Relaxed structures: amorphous Sn49In31Al20 oxide

A learned potential made each cell by melting and quenching, and DFT then relaxed it at 0 K.

A cell of the glass, with its volume free (Al7In11O63Sn18), relaxed in r2SCAN+rVV10:
99
Lattice="10.6951 0 0 0 10.6951 0 0 0 10.6951" pbc="T T T"
Sn 1.114 1.329 0.478
O 2.187 9.204 0.491
O 3.181 5.21 0.702
O 0.676 5.882 0.84
In 0.606 7.927 0.792
O 5.544 2.998 0.869
Al 3.777 3.443 0.926
Al 5.86 1.219 0.989
Sn 8.953 10.563 0.963
O 8.4 6.175 1.248
O 7.577 1.315 1.275
Sn 7.039 4.396 1.26
O 4.53 8.046 1.344
O 2.798 1.971 1.389
O 8.818 3.526 1.533
O 5.754 5.849 1.489
O 9.548 8.7 1.459
O 10.63 0.73 1.996
Sn 9.899 5.154 2.124
Sn 3.247 9.119 2.308
O 5.156 0.426 2.442
O 0.827 3.987 2.496
Sn 2.442 5.515 2.614
Al 5.429 7.224 2.665
O 1.895 7.593 2.71
O 3.75 3.812 2.784
O 6.892 8.19 2.8
O 8.298 10.312 2.972
In 8.388 2.052 3.192
O 2.432 10.636 3.179
O 6.786 3.928 3.412
Sn 8.869 8.377 3.4
In 3.548 1.705 3.462
O 4.19 6.227 3.504
O 9.937 6.67 3.488
Sn 6.335 10.019 3.85
O 4.581 8.785 3.908
O 9.217 4.217 4.048
In 0.623 0.211 4.169
Sn 4.997 4.553 4.313
Sn 0.391 3.514 4.443
O 10.54 9.022 4.388
O 7.11 1.11 4.548
O 10.029 1.771 4.473
O 1.647 5.374 4.467
O 1.996 2.386 4.762
In 1.024 7.354 4.841
O 6.529 5.925 4.905
O 4.715 2.64 4.969
Al 7.79 4.591 5.039
O 7.697 8.743 5.15
O 5.044 0.021 5.471
O 1.927 10.299 5.847
O 4.104 4.972 6.085
O 2.791 7.653 6.11
Sn 3.735 9.397 6.091
Sn 6.083 1.663 6.161
O 7.141 3.428 6.268
O 0.375 4.069 6.343
Sn 7.141 7.251 6.327
O 8.502 5.603 6.393
In 2.537 3.67 6.521
O 0.061 6.973 6.72
O 5.342 7.984 6.959
Al 10.146 5.352 7.077
O 9.749 10.163 7.275
O 6.972 0.307 7.493
O 2.613 1.885 7.469
Sn 3.79 6.48 7.462
In 1.057 0.486 7.572
O 10.27 1.93 7.914
O 5.278 2.425 7.875
O 2.255 5.259 8.008
O 8.149 7.716 8.024
Sn 10.167 8.382 7.961
O 3.97 10.033 8.163
In 6.617 3.968 8.313
O 1.244 9.16 8.422
Sn 8.692 0.715 8.501
O 5.221 5.586 8.578
O 10.1 4.878 8.763
In 6.046 9.622 8.907
Sn 3.865 1.547 8.99
O 8.157 2.611 9.141
Al 9.861 3.177 9.123
O 3.393 7.621 9.208
Al 2.686 9.303 9.404
O 2.244 0.496 9.674
O 9.998 7.598 9.79
O 3.371 3.255 9.888
In 1.616 4.753 9.884
O 7.91 10.12 9.891
O 7.356 5.018 9.959
Sn 8.114 6.908 10.046
O 6.392 7.892 10.063
O 5.181 0.528 10.21
O 10.193 0.455 10.157
O 0.456 3.059 10.36
In 4.755 6.587 10.455

A cell of the glass, with its volume free (Al7In11O61Sn17), relaxed in r2SCAN+rVV10:
96
Lattice="10.7468 0 0 0 10.7468 0 0 0 10.7468" pbc="T T T"
O 9.662 3.771 0.02
Sn 7.761 4.86 0.06
Sn 2.577 7.458 0.307
Sn 4.546 4.426 0.486
O 5.631 0.166 0.574
O 0.498 6.701 0.577
O 6.423 3.45 0.801
O 2.414 9.334 0.828
Sn 0.707 10.289 0.899
O 1.88 1.134 0.995
O 3.687 2.757 1.116
Sn 9.177 7.464 1.483
O 7.66 5.976 1.733
O 10.154 0.9 1.762
O 0.993 4.143 1.806
O 2.902 6.968 2.232
O 10.497 9.05 2.202
Al 2.935 1.692 2.297
O 4.844 5.17 2.273
Al 5.791 0.116 2.371
O 7.98 8.727 2.572
O 8.524 3.252 2.662
Sn 10.49 2.802 2.755
O 9.965 6.344 2.948
O 7.377 0.638 3.02
O 4.222 0.721 2.974
In 1.251 6.028 3.04
Sn 9.188 10.427 3.12
In 6.766 4.665 3.158
O 5.486 9.317 3.238
O 1.753 2.288 3.446
Al 4.159 6.393 3.443
Al 7.844 2.171 4.03
O 6.132 2.792 3.974
O 1.998 10.109 4.048
O 5.873 6.414 4.091
O 9.648 1.588 4.183
O 0.263 4.329 4.238
Sn 6.859 8.095 4.162
O 2.938 5.302 4.322
Sn 3.886 9.87 4.444
O 3.79 7.811 4.642
O 8.04 4.475 4.902
Sn 9.661 5.736 4.913
Sn 2.026 3.538 5
O 9.536 9.847 4.986
O 0.75 6.955 5.081
O 8.466 7.3 5.134
In 0.726 9.082 5.307
Al 5.299 2.276 5.418
O 4.984 0.482 5.599
O 7.732 1.563 5.808
O 3.685 2.852 5.767
O 6.63 8.99 5.922
O 0.808 2.524 6.219
In 2.71 6.755 6.161
In 9.818 1.065 6.285
O 5.903 3.282 6.819
O 2.108 4.753 6.833
O 9.698 5.024 6.82
O 2.48 8.743 6.766
O 0.659 10.618 6.817
In 6.667 0.096 6.884
In 7.65 4.364 7.003
In 8.244 8.191 7.037
In 4.086 4.034 7.537
O 4.279 6.126 7.527
Sn 0.414 3.875 7.628
O 10.211 8.088 7.625
O 7.263 6.366 7.71
O 8.554 10.282 7.807
O 9.765 2.434 8.016
Sn 1.581 9.721 8.271
O 5.694 0.682 8.636
Sn 5.625 6.94 8.719
O 6.295 8.814 8.663
O 0.344 5.442 8.952
O 7.643 3.584 9.14
O 3.151 10.715 9.118
O 1.551 8.01 9.329
O 1.399 3.139 9.364
O 4.417 3.179 9.432
Sn 10.392 7.277 9.384
Al 9.202 10.379 9.458
Al 9.098 2.583 9.585
O 0.274 10.684 9.635
Sn 4.937 9.883 9.723
In 2.845 1.847 10.048
O 8.398 1.076 10.12
In 6.351 1.962 10.088
O 4.326 7.979 10.088
O 5.879 5.608 10.167
O 8.756 6.537 10.305
O 9.435 8.908 10.488
O 2.847 5.441 10.591
Sn 0.873 4.632 10.682

A cell of the glass, with its volume free (Al7In11O63Sn18), relaxed in r2SCAN+rVV10:
99
Lattice="10.7642 0 0 0 10.7642 0 0 0 10.7642" pbc="T T T"
Sn 2.733 3.671 0.09
O 5.696 10.698 0.055
In 1.143 10.18 0.23
O 6.484 3.1 0.332
O 10.341 6.137 0.435
O 1.92 7.702 0.425
Al 8.762 8.984 0.442
O 9.463 2.934 0.467
O 5.169 5.686 0.788
O 8.346 10.673 0.927
Sn 6.937 1.364 1.001
Sn 3.755 7.068 1.059
O 7.385 8.145 1.157
O 10.365 8.906 1.176
Sn 6.986 6.175 1.289
Al 4.311 10.571 1.315
O 3.675 2.842 1.614
O 1.245 3.65 1.551
Al 0.507 7.413 1.553
Sn 10.185 4.426 1.674
O 0.429 0.718 1.861
O 4.462 8.778 1.892
O 8.199 4.894 2.143
O 5.709 0.395 2.4
O 3.021 5.811 2.372
O 2.912 10.749 2.399
Sn 9.434 0.434 2.659
O 7.995 1.825 2.69
In 1.931 1.945 2.691
O 0.096 6.073 2.717
O 1.563 8.156 2.945
In 6.485 9.009 2.951
O 6.278 6.903 3.234
In 4.034 4.186 3.382
O 5.945 3.211 3.507
O 8.508 9.563 3.463
O 9.852 3.528 3.616
Sn 7.833 3.662 3.748
Sn 3.097 9.231 3.754
Sn 1.638 6.279 4.002
O 3.561 2.038 4.069
In 5.478 1.307 4.345
O 5.087 9.587 4.5
O 2.304 4.523 4.571
O 9.719 0.694 4.699
O 1.122 2.014 4.724
O 3.24 7.43 4.705
O 7.806 5.385 4.942
Al 6.261 6.293 4.894
O 4.975 5.121 5.126
O 0.259 7.077 5.261
O 2.49 10.283 5.333
Sn 9.26 9.614 5.396
Sn 10.235 2.684 5.506
O 6.808 0.429 5.644
O 8.181 2.833 5.623
O 8.211 7.951 5.646
Sn 2.686 1.596 5.851
Sn 9.39 6.236 5.882
O 10.607 4.54 6.242
Al 3.775 7.128 6.315
O 5.591 7.27 6.316
O 4.607 2.072 6.41
O 0.125 9.412 6.537
In 6.008 9.445 6.526
In 4.323 4.105 6.846
Al 1.852 9.667 6.978
Sn 7.839 1.459 7.071
O 2.351 3.194 7.244
O 3.041 5.809 7.202
O 8.411 10.262 7.215
O 3.09 8.412 7.306
O 1.945 0.62 7.462
O 9.837 1.929 7.498
O 8.513 6.094 7.672
Sn 1.277 4.791 7.751
O 4.716 10.611 7.929
O 0.444 6.623 8.193
O 5.795 4.626 8.273
In 6.568 6.521 8.412
In 10.024 9.663 8.434
O 6.468 8.582 8.472
O 7.016 2.028 8.709
In 3.275 1.227 8.872
O 1.294 9.305 8.939
O 10.499 4.246 9.007
In 2.221 7.393 9.066
Al 5.977 3.262 9.428
Sn 9.575 6.169 9.387
O 4.229 2.898 9.533
Sn 4.975 9.444 9.465
Sn 10.391 2.322 9.582
O 9.11 8.247 9.632
O 2.338 5.194 9.669
O 10.274 0.36 9.875
O 4.252 7.641 9.877
O 1.636 2.159 9.988
O 7.663 5.874 10.153
O 3.257 10.497 10.538

A cell of the glass, with its volume free (Al8In12O66Sn18), relaxed in r2SCAN+rVV10:
104
Lattice="10.8701 0 0 0 10.8701 0 0 0 10.8701" pbc="T T T"
O 5.426 1.434 0.06
O 2.25 0.528 0.211
O 4.409 4.131 0.191
O 4.714 6.957 0.22
O 0.087 9.675 0.202
O 7.707 7.996 0.296
O 5.287 9.718 0.44
Sn 3.512 2.119 0.503
Al 0.229 2.788 0.615
O 8.524 10.445 0.633
O 8.223 2.298 0.655
O 1.769 6.069 0.89
O 2.499 8.998 1.005
Sn 9.449 8.609 1.253
O 1.891 2.927 1.364
Sn 8.047 4.199 1.42
Sn 6.056 8.058 1.373
Al 5.225 5.035 1.522
O 10.827 1.297 1.684
O 10.065 3.873 1.689
Sn 1.197 10.53 1.687
Sn 5.624 0.297 1.794
Sn 2.991 7.303 1.861
O 6.634 6.166 2.001
Sn 8.879 0.941 2.15
O 6.157 3.659 2.172
O 3.942 1.228 2.344
O 0.098 7.903 2.341
In 2.097 4.503 2.559
O 3.861 5.519 2.553
O 4.584 8.09 2.824
O 6.534 9.555 2.755
O 6.984 1.157 2.86
O 8.406 7.893 3.02
O 9.641 10.163 2.977
O 8.227 4.662 3.414
Al 7.774 6.354 3.642
O 1.81 10.521 3.604
O 0.637 5.301 3.727
In 10.184 3.74 3.813
O 2.207 7.644 3.787
O 9.016 2.093 3.85
In 6.84 2.893 4.077
Sn 0.24 7.182 4.214
Al 8.919 9.174 4.213
In 3.092 1.358 4.333
O 1.952 3.149 4.34
Sn 5.785 8.76 4.487
Al 2.634 9.19 4.46
O 6.416 6.799 4.665
O 4.186 10.025 4.74
O 4.98 2.067 4.859
O 9.218 6.532 4.896
O 10.396 8.886 5.207
O 7.55 9.547 5.269
O 9.648 3.931 5.862
O 6.147 4.318 5.913
O 7.414 2.002 6.129
O 2.318 0.618 6.223
In 2.005 4.21 6.156
O 3.396 5.922 6.169
O 0.72 6.291 6.193
O 2.165 8.831 6.2
O 5.114 8.157 6.329
Sn 5.457 6.122 6.358
In 0.44 10.315 6.45
O 9.679 0.766 6.605
Al 9.072 2.436 6.598
Sn 5.505 2.474 6.731
Sn 9.571 5.765 6.713
In 3.963 9.901 6.972
In 7.771 10.712 7.01
O 3.65 3.258 7.187
O 5.666 0.315 7.266
Sn 2.237 7.098 7.413
O 0.81 3.035 7.477
O 7.959 6.602 7.576
In 2.072 1.481 8.191
O 8.903 3.097 8.26
O 10.394 5.311 8.424
O 5.176 5.889 8.421
O 8.943 9.417 8.371
O 0.787 10.648 8.484
O 3.561 8.198 8.583
O 5.765 3.066 8.652
Al 10.596 3.503 8.843
O 2.391 5.51 8.771
O 3.576 10.805 8.829
O 1.02 7.797 8.886
Sn 4.017 4.266 9.047
O 6.266 8.501 9.017
O 7.615 0.783 9.078
Sn 8.211 7.742 9.209
Al 4.928 7.397 9.351
In 5.678 10.691 9.469
O 2.887 2.705 9.593
In 9.753 0.06 9.722
Sn 7.464 2.734 9.672
In 2.085 9.505 9.814
O 10.619 1.956 9.911
Sn 0.657 6.126 10.035
O 0.399 4.187 10.344
O 7.506 4.621 10.439
O 9.811 7.154 10.492

A cell of the glass, with its volume free (Al7In11O63Sn18), relaxed in r2SCAN+rVV10:
99
Lattice="10.7098 0 0 0 10.7098 0 0 0 10.7098" pbc="T T T"
O 8.782 9.022 0.302
O 0.926 10.167 0.309
O 0.724 7.15 0.491
O 3.505 0.521 0.561
In 2.833 6.907 0.638
O 9.573 1.171 0.732
In 5.336 1.802 0.727
In 2.128 3.869 0.994
O 5.96 10.54 1.118
Sn 7.772 4.845 1.223
O 4.604 5.905 1.288
O 6.064 3.711 1.354
O 10.617 4.165 1.385
O 6.775 7.833 1.418
O 9.112 6.424 1.513
O 3.978 8.434 1.453
O 1.36 1.605 1.664
Al 0.172 5.983 1.86
Sn 0.025 0.069 2.115
O 3.605 2.992 2.18
O 1.982 5.652 2.177
Al 5.252 7.371 2.214
Sn 8.532 8.266 2.334
O 10.393 8.897 2.815
O 8.195 4.302 3.124
In 4.693 4.525 3.056
Sn 5.979 10.378 3.091
Sn 2.513 1.641 3.33
O 7.901 9.927 3.283
O 9.679 1.155 3.44
O 4.379 0.807 3.514
In 9.97 3.234 3.467
O 5.785 6.216 3.512
O 1.524 10.612 3.576
O 0.139 6.108 3.726
O 5.304 8.614 3.67
O 1.224 3.208 3.973
O 8.116 7.274 4.097
O 6.548 1.032 4.492
Al 1.794 5.887 4.637
O 3.434 5.113 4.697
Al 9.611 6.705 4.821
In 0.862 9.203 4.891
Al 4.917 1.736 5.039
O 5.526 3.475 5.021
Sn 8.461 0.847 5.092
O 3.18 2.27 5.108
Sn 6.225 7.533 5.087
O 2.2 7.55 5.211
O 8.838 2.784 5.261
In 7.485 4.326 5.263
Al 1.756 3.224 5.761
O 10.223 7.944 5.829
O 9.083 5.564 5.977
O 1.218 4.945 6.066
O 7.167 8.984 6.128
O 9.873 10.519 6.085
O 6.177 5.887 6.193
Sn 4.499 4.724 6.447
O 0.649 2.15 6.523
O 4.673 8.685 6.621
O 4.782 1.037 6.668
O 1.746 9.791 6.754
O 7.439 0.817 6.997
Sn 2.811 8.069 7.163
In 8.993 8.846 7.199
O 2.912 3.481 7.297
Sn 5.928 10.126 7.387
O 7.764 4.123 7.482
O 3.588 6.182 7.535
Sn 0.527 0.574 7.567
Sn 9.135 5.369 7.95
O 5.334 3.594 8.052
In 1.778 5.185 8.182
O 1.085 7.273 8.176
Sn 3.853 1.915 8.293
In 7.294 2.428 8.329
O 8.687 7.178 8.618
O 10.272 9.766 8.72
O 2.177 0.781 8.821
O 9.616 1.576 8.81
O 7.537 9.556 8.758
O 10.62 4.552 8.921
O 4.889 0.156 8.979
O 5.429 8.174 9.59
O 2.813 8.582 9.561
Sn 0.769 8.533 9.781
Sn 8.618 0.121 9.997
O 7.053 1.415 10.063
O 4.117 2.823 10.117
In 4.991 4.789 10.089
O 2.835 5.203 10.072
Sn 7.292 7.805 10.076
O 1.369 2.66 10.164
Sn 10.144 2.958 10.33
O 8.406 3.82 10.335
O 6.856 5.81 10.31
Sn 4.394 9.599 10.544
Al 1.918 0.961 10.663
